Relaxed structures from a DFT study of Sc on B's site in BN (F-43m)

They can include metastable forms and reference structures, such as a clean host or a free molecule. Learned potentials proposed many of the starting structures, and made any amorphous part.

A periodic cell (B127N128Sc), relaxed in HSE06:
256
Lattice="-7.1926 7.1926 7.1926 7.1926 -7.1926 7.1926 7.1926 7.1926 -7.1926" pbc="T T T"
B 7.227 5.343 -5.343
B 5.343 7.227 -5.343
N 4.499 4.499 -4.499
N 6.297 6.297 -4.491
N 8.1 4.449 -4.449
N 4.449 8.1 -4.449
B 3.603 3.603 -3.603
B 7.197 3.576 -3.576
B 5.396 5.396 -3.594
B 3.576 7.197 -3.576
N 4.507 2.705 -2.705
N 8.092 2.684 -2.684
N 2.705 4.508 -2.705
N 6.296 4.495 -2.694
N 4.495 6.297 -2.694
N 2.684 8.092 -2.684
B 3.618 1.811 -1.811
B 7.194 1.793 -1.792
B 10.787 1.797 -1.797
B 1.811 3.618 -1.811
B 5.401 3.602 -1.798
B 8.991 3.591 -1.791
B 3.602 5.401 -1.798
B 7.194 5.394 -1.796
B 1.792 7.194 -1.792
B 5.394 7.194 -1.796
B 3.591 8.991 -1.791
B 1.797 10.787 -1.797
N 1.084 1.084 -1.084
N 4.499 0.902 -0.902
N 8.091 0.896 -0.896
N 11.684 0.895 -0.895
N 2.743 2.743 -0.907
N 6.295 2.697 -0.898
N 9.887 2.698 -0.896
N 0.902 4.499 -0.902
N 4.508 4.508 -0.899
N 8.091 4.496 -0.898
N 2.697 6.295 -0.898
N 6.296 6.296 -0.898
N 0.896 8.091 -0.896
N 4.495 8.091 -0.898
N 2.697 9.887 -0.896
N 0.895 11.684 -0.895
Sc 0 0 0
B 3.602 0 0
B 7.192 0 0
B 10.783 0 0
B 1.85 1.85 -0.034
B 5.396 1.798 -0.001
B 8.989 1.798 0.002
B 0 3.602 0
B 3.616 3.617 -0.004
B 7.192 3.596 0
B 1.798 5.396 -0.001
B 5.4 5.4 -0.001
B 0 7.193 0
B 3.596 7.193 0
B 1.798 8.989 0.002
B 0 10.783 0
N 4.499 -0.902 0.902
N 8.091 -0.896 0.897
N 11.684 -0.895 0.896
N 2.701 0.895 0.896
N 6.294 0.896 0.897
N 9.886 0.902 0.902
N 0.895 2.701 0.896
N 4.498 2.698 0.896
N 8.09 2.697 0.899
N -0.902 4.499 0.902
N 2.697 4.498 0.896
N 6.294 4.496 0.898
N 0.896 6.294 0.897
N 4.495 6.294 0.898
N -0.897 8.091 0.897
N 2.697 8.091 0.899
N 0.902 9.886 0.902
N -0.896 11.684 0.896
N 1.084 -1.084 1.085
N -1.085 1.084 1.085
B 3.618 -1.811 1.812
B 7.194 -1.793 1.793
B 10.787 -1.797 1.797
B 5.396 -0.001 1.799
B 8.989 0.001 1.799
B 3.598 1.797 1.797
B 7.191 1.793 1.793
B 10.767 1.811 1.812
B -1.812 3.618 1.812
B 1.797 3.598 1.797
B 5.394 3.591 1.792
B 8.984 3.602 1.799
B -0.002 5.396 1.799
B 3.591 5.394 1.792
B 7.191 5.394 1.796
B -1.793 7.194 1.793
B 1.792 7.192 1.793
B 5.394 7.191 1.796
B 0.001 8.989 1.799
B 3.602 8.984 1.799
B -1.797 10.787 1.797
B 1.811 10.767 1.812
B 1.85 -0.034 1.85
B -0.034 1.85 1.85
N 4.507 -2.705 2.705
N 8.092 -2.684 2.685
N 2.743 -0.907 2.743
N 6.295 -0.898 2.697
N 9.887 -0.896 2.698
N 0.895 0.895 2.702
N 4.498 0.896 2.698
N 8.09 0.899 2.697
N -0.908 2.743 2.743
N 2.693 2.693 2.693
N 6.293 2.684 2.685
N 9.877 2.705 2.705
N -2.705 4.508 2.705
N 0.896 4.498 2.698
N 4.487 4.488 2.685
N 8.089 4.495 2.695
N -0.899 6.295 2.697
N 2.684 6.293 2.685
N 6.29 6.291 2.693
N -2.684 8.092 2.685
N 0.898 8.091 2.697
N 4.495 8.089 2.695
N -0.896 9.887 2.698
N 2.705 9.878 2.705
B 3.603 -3.603 3.603
B 7.197 -3.576 3.576
B 1.811 -1.811 3.618
B 5.401 -1.798 3.602
B 8.991 -1.792 3.591
B 0 0 3.602
B 3.616 -0.004 3.617
B 7.192 0 3.597
B -1.812 1.811 3.618
B 1.797 1.797 3.598
B 5.394 1.792 3.591
B 8.984 1.799 3.602
B -3.603 3.603 3.603
B -0.005 3.617 3.617
B 3.59 3.59 3.59
B 7.188 3.576 3.576
B -1.799 5.401 3.602
B 1.791 5.394 3.591
B 5.381 5.381 3.575
B -3.576 7.197 3.576
B 0 7.193 3.597
B 3.576 7.188 3.576
B -1.792 8.991 3.591
B 1.798 8.984 3.602
N 8.1 -4.449 4.45
N 6.285 4.449 4.45
N 4.449 6.285 4.45
N -4.45 8.1 4.45
N 4.499 -4.499 4.5
N 2.705 -2.705 4.508
N 6.296 -2.694 4.495
N 0.902 -0.902 4.5
N 4.508 -0.899 4.509
N 8.091 -0.898 4.496
N -0.902 0.902 4.5
N 2.697 0.896 4.499
N 6.294 0.898 4.496
N -2.705 2.705 4.508
N 0.896 2.698 4.499
N 4.487 2.685 4.488
N 8.089 2.694 4.495
N -4.5 4.499 4.5
N -0.9 4.508 4.509
N 2.685 4.488 4.488
N -2.695 6.297 4.495
N 0.898 6.294 4.496
N -0.898 8.091 4.496
N 2.694 8.089 4.495
B 7.227 -5.343 5.343
B 7.158 5.343 5.343
B -5.343 7.227 5.343
B 5.343 7.159 5.343
B 5.396 -3.594 5.396
B 3.602 -1.798 5.401
B 7.194 -1.796 5.395
B 1.798 -0.001 5.397
B 5.4 -0.001 5.4
B -0.002 1.798 5.397
B 3.591 1.792 5.394
B 7.191 1.796 5.395
B -1.799 3.602 5.401
B 1.791 3.591 5.394
B 5.381 3.575 5.382
B -3.595 5.396 5.396
B -0.001 5.4 5.4
B 3.574 5.381 5.381
B -1.796 7.194 5.395
B 1.796 7.191 5.395
N 6.108 6.108 6.109
N 6.297 -4.491 6.298
N 4.495 -2.694 6.297
N 2.697 -0.898 6.295
N 6.296 -0.899 6.297
N 0.896 0.896 6.294
N 4.495 0.898 6.294
N -0.899 2.697 6.295
N 2.684 2.684 6.293
N 6.29 2.693 6.291
N 4.449 4.449 6.285
N -2.695 4.495 6.297
N 0.898 4.496 6.294
N -4.492 6.297 6.298
N -0.899 6.296 6.297
N 2.693 6.291 6.291
B 5.343 -5.343 7.227
B 3.576 -3.576 7.197
B 1.792 -1.793 7.194
B 5.394 -1.796 7.194
B 0 0 7.193
B 3.596 0 7.193
B -1.793 1.793 7.194
B 1.792 1.793 7.192
B 5.394 1.796 7.192
B -3.576 3.576 7.197
B 0 3.596 7.193
B 3.576 3.576 7.188
B -5.343 5.343 7.227
B 5.343 5.343 7.159
B -1.796 5.394 7.194
B 1.796 5.394 7.192
N 4.449 -4.449 8.1
N 2.684 -2.684 8.092
N 0.896 -0.896 8.092
N 4.495 -0.898 8.091
N -0.897 0.896 8.092
N 2.697 0.899 8.091
N -2.684 2.684 8.092
N 0.898 2.697 8.091
N 4.495 2.694 8.089
N -4.45 4.449 8.1
N -0.898 4.496 8.091
N 2.694 4.495 8.089
B 3.591 -1.792 8.991
B 1.798 0.001 8.989
B 0.001 1.798 8.989
B 3.601 1.798 8.985
B -1.792 3.591 8.991
B 1.798 3.602 8.985
N 2.697 -0.896 9.887
N 0.902 0.902 9.886
N -0.896 2.698 9.887
N 2.705 2.705 9.878
B 1.797 -1.797 10.787
B 0 0 10.783
B -1.797 1.797 10.787
B 1.811 1.811 10.768
N 0.895 -0.895 11.684
N -0.896 0.895 11.684

A periodic cell (B127N128Sc), relaxed in DD-r2SCAN (22.4% exact exchange):
256
Lattice="-7.1836 7.1836 7.1836 7.1836 -7.1836 7.1836 7.1836 7.1836 -7.1836" pbc="T T T"
B 7.218 5.336 -5.336
B 5.335 7.219 -5.336
N 4.493 4.494 -4.493
N 6.288 6.29 -4.485
N 8.089 4.444 -4.443
N 4.443 8.09 -4.443
B 3.597 3.598 -3.598
B 7.188 3.572 -3.571
B 5.388 5.389 -3.59
B 3.571 7.189 -3.571
N 4.501 2.702 -2.701
N 8.081 2.681 -2.681
N 2.701 4.502 -2.702
N 6.288 4.489 -2.691
N 4.488 6.289 -2.691
N 2.68 8.082 -2.681
B 3.613 1.809 -1.809
B 7.184 1.79 -1.79
B 10.773 1.794 -1.794
B 1.808 3.614 -1.809
B 5.393 3.597 -1.796
B 8.979 3.586 -1.789
B 3.596 5.394 -1.796
B 7.184 5.388 -1.794
B 1.789 7.185 -1.79
B 5.386 7.185 -1.794
B 3.585 8.98 -1.789
B 1.793 10.774 -1.794
N 1.081 1.083 -1.082
N 4.493 0.901 -0.901
N 8.08 0.895 -0.895
N 11.668 0.894 -0.894
N 2.739 2.74 -0.906
N 6.286 2.694 -0.897
N 9.873 2.694 -0.895
N 0.9 4.494 -0.901
N 4.502 4.503 -0.898
N 8.08 4.49 -0.896
N 2.693 6.287 -0.897
N 6.287 6.288 -0.897
N 0.894 8.081 -0.895
N 4.489 8.081 -0.896
N 2.693 9.875 -0.895
N 0.893 11.669 -0.894
Sc -0.001 0 0
B 3.596 0 0
B 7.182 0 0
B 10.769 0 0
B 1.846 1.847 -0.035
B 5.389 1.796 -0.001
B 8.976 1.796 0.002
B -0.001 3.597 0
B 3.611 3.612 -0.005
B 7.183 3.592 0
B 1.795 5.39 -0.001
B 5.392 5.393 -0.001
B -0.001 7.184 0
B 3.591 7.184 0
B 1.795 8.978 0.002
B -0.001 10.77 0
N 4.493 -0.901 0.901
N 8.08 -0.895 0.896
N 11.668 -0.894 0.894
N 2.697 0.894 0.894
N 6.285 0.895 0.896
N 9.872 0.901 0.901
N 0.893 2.698 0.894
N 4.492 2.694 0.895
N 8.079 2.694 0.898
N -0.902 4.494 0.901
N 2.693 4.493 0.895
N 6.285 4.49 0.897
N 0.894 6.286 0.896
N 4.489 6.286 0.897
N -0.896 8.081 0.896
N 2.693 8.08 0.898
N 0.9 9.873 0.901
N -0.895 11.669 0.894
N 1.082 -1.083 1.083
N -1.084 1.083 1.083
B 3.613 -1.809 1.81
B 7.184 -1.79 1.791
B 10.773 -1.794 1.795
B 1.846 -0.035 1.848
B 5.389 -0.001 1.797
B 8.976 0.001 1.797
B -0.036 1.847 1.848
B 3.592 1.794 1.795
B 7.181 1.791 1.791
B 10.752 1.809 1.81
B -1.811 3.614 1.81
B 1.793 3.593 1.795
B 5.386 3.586 1.79
B 8.972 3.597 1.797
B -0.003 5.39 1.797
B 3.585 5.387 1.79
B 7.181 5.388 1.794
B -1.792 7.185 1.791
B 1.789 7.182 1.791
B 5.386 7.182 1.794
B 0 8.978 1.797
B 3.596 8.973 1.797
B -1.796 10.774 1.795
B 1.808 10.753 1.81
N 4.501 -2.702 2.702
N 8.081 -2.681 2.681
N 2.739 -0.906 2.74
N 6.286 -0.897 2.694
N 9.873 -0.895 2.695
N 0.893 0.894 2.698
N 4.492 0.895 2.695
N 8.079 0.897 2.694
N -0.907 2.74 2.74
N 2.689 2.69 2.69
N 6.284 2.681 2.681
N 9.864 2.702 2.702
N -2.703 4.502 2.702
N 0.894 4.493 2.695
N 4.481 4.482 2.682
N 8.077 4.489 2.691
N -0.898 6.287 2.694
N 2.68 6.285 2.681
N 6.282 6.283 2.69
N -2.682 8.082 2.681
N 0.896 8.08 2.694
N 4.488 8.079 2.691
N -0.896 9.875 2.695
N 2.701 9.865 2.702
B 3.597 -3.598 3.599
B 7.188 -3.572 3.572
B 1.808 -1.809 3.614
B 5.393 -1.796 3.598
B 8.979 -1.789 3.587
B -0.001 0 3.598
B 3.611 -0.005 3.612
B 7.182 0 3.592
B -1.811 1.809 3.614
B 1.793 1.795 3.594
B 5.386 1.789 3.587
B 8.972 1.796 3.598
B -3.6 3.598 3.599
B -0.006 3.612 3.612
B 3.584 3.585 3.586
B 7.177 3.572 3.572
B -1.797 5.394 3.598
B 1.788 5.387 3.587
B 5.373 5.374 3.57
B -3.573 7.189 3.572
B -0.001 7.184 3.592
B 3.571 7.179 3.572
B -1.79 8.98 3.587
B 1.795 8.973 3.598
N 8.089 -4.444 4.444
N 6.276 4.444 4.444
N 4.443 6.277 4.444
N -4.445 8.09 4.444
N 4.493 -4.494 4.494
N 2.701 -2.702 4.503
N 6.288 -2.691 4.49
N 0.9 -0.901 4.494
N 4.502 -0.898 4.503
N 8.08 -0.897 4.49
N -0.902 0.901 4.494
N 2.693 0.895 4.493
N 6.285 0.897 4.49
N -2.703 2.702 4.503
N 0.894 2.694 4.493
N 4.481 2.682 4.482
N 8.077 2.691 4.49
N -4.495 4.494 4.494
N -0.9 4.503 4.503
N 2.68 4.482 4.482
N -2.692 6.289 4.49
N 0.896 6.286 4.49
N -0.898 8.081 4.49
N 2.69 8.079 4.49
B 7.218 -5.336 5.337
B 7.147 5.336 5.337
B 5.335 7.148 5.337
B -5.337 7.219 5.337
B 5.388 -3.59 5.39
B 3.596 -1.796 5.395
B 7.184 -1.794 5.388
B 1.795 -0.001 5.39
B 5.392 -0.001 5.394
B -0.003 1.796 5.39
B 3.585 1.789 5.388
B 7.181 1.794 5.388
B -1.797 3.597 5.395
B 1.788 3.586 5.388
B 5.373 3.57 5.375
B -3.591 5.389 5.39
B -0.002 5.393 5.394
B 3.568 5.374 5.375
B -1.795 7.185 5.388
B 1.793 7.182 5.388
N 6.1 6.101 6.101
N 6.288 -4.486 6.29
N 4.488 -2.691 6.289
N 2.693 -0.897 6.287
N 6.287 -0.897 6.289
N 0.894 0.895 6.287
N 4.489 0.897 6.287
N -0.898 2.694 6.287
N 2.68 2.681 6.286
N 6.282 2.69 6.283
N 4.443 4.444 6.278
N -2.692 4.489 6.289
N 0.896 4.49 6.287
N -4.487 6.29 6.29
N -0.899 6.288 6.289
N 2.689 6.283 6.283
B 5.335 5.336 7.149
B 5.335 -5.336 7.219
B 3.571 -3.572 7.189
B 1.789 -1.79 7.185
B 5.386 -1.794 7.185
B -0.001 0 7.184
B 3.591 0 7.184
B -1.792 1.79 7.185
B 1.789 1.791 7.183
B 5.386 1.794 7.183
B -3.573 3.572 7.189
B -0.001 3.592 7.184
B 3.571 3.572 7.179
B -5.337 5.336 7.219
B -1.795 5.388 7.185
B 1.793 5.388 7.183
N 4.443 -4.444 8.09
N 2.68 -2.681 8.083
N 0.894 -0.895 8.082
N 4.489 -0.897 8.081
N -0.896 0.895 8.082
N 2.693 0.897 8.081
N -2.682 2.681 8.082
N 0.896 2.694 8.081
N 4.488 2.691 8.079
N -4.445 4.444 8.09
N -0.898 4.49 8.081
N 2.69 4.489 8.079
B 3.585 -1.789 8.98
B 1.795 0.001 8.978
B 0 1.796 8.978
B 3.596 1.796 8.973
B -1.79 3.586 8.98
B 1.795 3.597 8.973
N 2.693 -0.895 9.875
N 0.9 0.901 9.874
N -0.896 2.694 9.875
N 2.701 2.702 9.866
B 1.793 -1.794 10.774
B -0.001 0 10.77
B -1.796 1.794 10.774
B 1.808 1.809 10.754
N 0.893 -0.894 11.67
N -0.895 0.894 11.67

A periodic cell (B127N128Sc), relaxed in r2SCAN:
256
Lattice="-7.2192 7.2192 7.2192 7.2192 -7.2192 7.2192 7.2192 7.2192 -7.2192" pbc="T T T"
B 7.254 5.364 -5.364
B 5.363 7.255 -5.364
N 4.515 4.516 -4.516
N 8.129 4.466 -4.466
N 6.32 6.321 -4.507
N 4.465 8.13 -4.466
B 3.615 3.616 -3.616
B 7.223 3.59 -3.589
B 5.415 5.416 -3.608
B 3.589 7.224 -3.589
N 4.523 2.715 -2.715
N 8.121 2.694 -2.694
N 2.714 4.524 -2.715
N 6.319 4.512 -2.704
N 4.511 6.32 -2.704
N 2.693 8.122 -2.694
B 3.631 1.818 -1.818
B 7.219 1.799 -1.799
B 10.826 1.803 -1.803
B 1.817 3.632 -1.818
B 5.42 3.615 -1.805
B 9.023 3.604 -1.798
B 3.614 5.421 -1.805
B 7.219 5.414 -1.802
B 1.798 7.221 -1.799
B 5.413 7.221 -1.802
B 3.603 9.024 -1.798
B 1.802 10.827 -1.803
N 1.087 1.088 -1.087
N 4.515 0.905 -0.905
N 8.12 0.9 -0.899
N 11.726 0.898 -0.898
N 6.317 2.707 -0.901
N 9.922 2.708 -0.899
N 2.752 2.753 -0.91
N 0.904 4.516 -0.905
N 4.524 4.525 -0.902
N 8.12 4.512 -0.901
N 2.706 6.318 -0.901
N 6.318 6.319 -0.901
N 0.899 8.121 -0.899
N 4.511 8.121 -0.901
N 2.706 9.923 -0.899
N 0.897 11.727 -0.898
Sc -0.001 0 0
B 3.614 0 0
B 7.218 0 0
B 10.822 0 0
B 5.415 1.805 -0.001
B 9.021 1.805 0.002
B 1.854 1.855 -0.035
B -0.001 3.615 0
B 3.628 3.629 -0.005
B 7.218 3.61 0
B 1.804 5.416 -0.001
B 5.419 5.42 -0.001
B -0.001 7.219 0
B 3.608 7.219 0
B 1.804 9.022 0.002
B -0.001 10.823 0
N 4.515 -0.905 0.906
N 8.12 -0.9 0.9
N 11.726 -0.898 0.899
N 2.71 0.898 0.899
N 6.316 0.9 0.9
N 9.921 0.905 0.906
N 0.897 2.712 0.899
N 4.514 2.708 0.9
N 8.119 2.707 0.902
N -0.907 4.516 0.906
N 2.706 4.515 0.9
N 6.316 4.512 0.902
N 0.899 6.317 0.9
N 4.511 6.317 0.902
N -0.901 8.121 0.9
N 2.706 8.12 0.902
N 0.904 9.922 0.906
N -0.899 11.727 0.899
N 1.087 -1.088 1.088
N -1.089 1.088 1.088
B 3.631 -1.818 1.819
B 7.219 -1.799 1.8
B 10.826 -1.803 1.804
B 5.415 -0.001 1.805
B 9.021 0.001 1.805
B 3.61 1.803 1.804
B 7.217 1.799 1.8
B 10.805 1.818 1.819
B -1.819 3.632 1.819
B 1.802 3.611 1.804
B 5.413 3.604 1.798
B 9.016 3.615 1.806
B -0.003 5.416 1.805
B 3.603 5.414 1.798
B 7.217 5.414 1.803
B -1.801 7.221 1.8
B 1.798 7.218 1.8
B 5.413 7.218 1.803
B 0 9.022 1.805
B 3.614 9.017 1.806
B -1.804 10.827 1.804
B 1.817 10.806 1.819
B 1.854 -0.035 1.856
B -0.037 1.855 1.856
N 4.523 -2.715 2.716
N 8.121 -2.694 2.695
N 6.317 -0.902 2.708
N 9.922 -0.899 2.708
N 0.897 0.898 2.712
N 4.514 0.899 2.708
N 8.119 0.902 2.708
N 2.702 2.703 2.704
N 6.315 2.694 2.695
N 9.913 2.715 2.716
N -2.716 4.524 2.716
N 0.898 4.515 2.708
N 4.503 4.504 2.695
N 8.117 4.512 2.705
N -0.903 6.318 2.708
N 2.693 6.316 2.695
N 6.313 6.314 2.703
N -2.696 8.122 2.695
N 0.901 8.12 2.708
N 4.511 8.119 2.705
N -0.901 9.923 2.708
N 2.714 9.914 2.716
N 2.752 -0.911 2.753
N -0.912 2.753 2.753
B 3.615 -3.616 3.617
B 7.223 -3.59 3.59
B 1.817 -1.818 3.633
B 5.42 -1.805 3.616
B 9.023 -1.798 3.604
B -0.001 0 3.616
B 3.628 -0.005 3.63
B 7.218 0 3.61
B -1.819 1.818 3.633
B 1.802 1.803 3.612
B 5.413 1.798 3.604
B 9.016 1.805 3.616
B -3.617 3.616 3.617
B -0.006 3.629 3.63
B 3.602 3.603 3.603
B 7.213 3.59 3.59
B -1.806 5.421 3.616
B 1.797 5.414 3.604
B 5.4 5.401 3.587
B -3.591 7.224 3.59
B -0.001 7.219 3.61
B 3.589 7.214 3.59
B -1.799 9.024 3.604
B 1.804 9.017 3.616
N 4.515 -4.516 4.516
N 8.129 -4.466 4.467
N 2.714 -2.715 4.525
N 6.319 -2.704 4.512
N 0.904 -0.905 4.517
N 4.524 -0.903 4.525
N 8.12 -0.901 4.512
N -0.907 0.905 4.517
N 2.706 0.899 4.515
N 6.316 0.901 4.512
N -2.716 2.715 4.525
N 0.898 2.708 4.515
N 4.503 2.695 4.504
N 8.117 2.704 4.512
N -4.517 4.516 4.517
N -0.904 4.525 4.525
N 2.694 4.504 4.504
N 6.308 4.466 4.467
N -2.705 6.32 4.512
N 0.9 6.317 4.512
N 4.465 6.309 4.467
N -4.467 8.13 4.467
N -0.902 8.121 4.512
N 2.703 8.119 4.512
B 7.253 -5.364 5.364
B 5.415 -3.608 5.416
B 3.614 -1.805 5.422
B 7.219 -1.803 5.415
B 1.804 -0.001 5.417
B 5.419 -0.001 5.42
B -0.003 1.805 5.417
B 3.603 1.798 5.414
B 7.217 1.803 5.415
B -1.806 3.615 5.422
B 1.797 3.604 5.414
B 5.4 3.587 5.401
B -3.609 5.416 5.416
B -0.002 5.42 5.42
B 3.586 5.401 5.401
B 7.183 5.364 5.364
B -1.804 7.221 5.415
B 1.802 7.218 5.415
B 5.363 7.184 5.364
B -5.365 7.255 5.364
N 6.13 6.132 6.132
N 6.32 -4.508 6.321
N 4.511 -2.704 6.32
N 2.706 -0.902 6.319
N 6.318 -0.902 6.32
N 0.899 0.9 6.318
N 4.511 0.901 6.318
N -0.903 2.707 6.319
N 2.693 2.694 6.317
N 6.313 2.703 6.314
N -2.705 4.512 6.32
N 0.9 4.512 6.318
N 4.465 4.466 6.309
N -4.509 6.321 6.321
N -0.903 6.319 6.32
N 2.702 6.314 6.314
B 3.589 -3.59 7.225
B 1.798 -1.799 7.221
B 5.413 -1.803 7.221
B -0.001 0 7.22
B 3.608 0 7.22
B -1.801 1.799 7.221
B 1.798 1.799 7.218
B 5.413 1.803 7.218
B -3.591 3.59 7.225
B -0.001 3.61 7.22
B 3.589 3.59 7.214
B -1.804 5.414 7.221
B 1.802 5.414 7.218
B 5.363 5.364 7.184
B 5.363 -5.364 7.255
B -5.365 5.364 7.255
N 4.465 -4.466 8.13
N 2.693 -2.694 8.122
N 0.899 -0.9 8.121
N 4.511 -0.901 8.121
N -0.901 0.9 8.121
N 2.706 0.902 8.121
N -2.696 2.694 8.122
N 0.901 2.707 8.121
N 4.511 2.704 8.119
N -4.467 4.466 8.13
N -0.902 4.512 8.121
N 2.703 4.512 8.119
B 3.603 -1.798 9.025
B 1.804 0.001 9.022
B 0 1.805 9.022
B 3.614 1.805 9.018
B -1.799 3.604 9.025
B 1.804 3.615 9.018
N 2.706 -0.899 9.924
N 0.904 0.905 9.923
N -0.901 2.708 9.924
N 2.714 2.715 9.915
B 1.802 -1.803 10.828
B -0.001 0 10.824
B -1.804 1.803 10.828
B 1.817 1.818 10.807
N 0.897 -0.898 11.727
N -0.899 0.898 11.727
